Relaxed structures: I4/mmm Sr2ZnN2(001) on Fd-3m Si(100)

1 cell of Sr2ZnN2(001) on 1 of Si(100), with [100] along [011]; the film is strained by +0.0% and +0.0% in the plane and +0.2% along its normal. The learned potential PET-MAD placed the film on the substrate, for up to three pairs of terminations. DFT then relaxed up to 6 Å on each side of the interface, with the rest of the substrate held and the rest of the film rigid, and the same atoms of each slab alone.

The strained slab of I4/mmm Sr2ZnN2(001) alone (8 N, 8 Sr and 4 Zn atoms), relaxed in r2SCAN+rVV10:
20
Lattice="3.8403 0 0 0 3.8403 0 0 0 38.4" pbc="T T F"
Sr 0.002 3.834 7.555
N 1.918 1.914 7.787
Zn 1.92 1.911 9.611
N 1.921 1.909 11.433
Sr 0.001 3.829 11.636
Sr 1.922 1.908 13.97
N 0.001 3.828 14.169
Zn 0.001 3.828 15.996
N 0.001 3.828 17.824
Sr 1.921 1.908 18.023
Sr 0.001 3.828 20.373
N 1.921 1.908 20.572
Zn 1.922 1.908 22.4
N 1.921 1.908 24.227
Sr 0.001 3.828 24.426
Sr 1.918 1.907 26.77
N 0 3.828 26.953
Zn 0.003 3.829 28.777
N 0.005 3.828 30.597
Sr 1.927 1.91 30.887
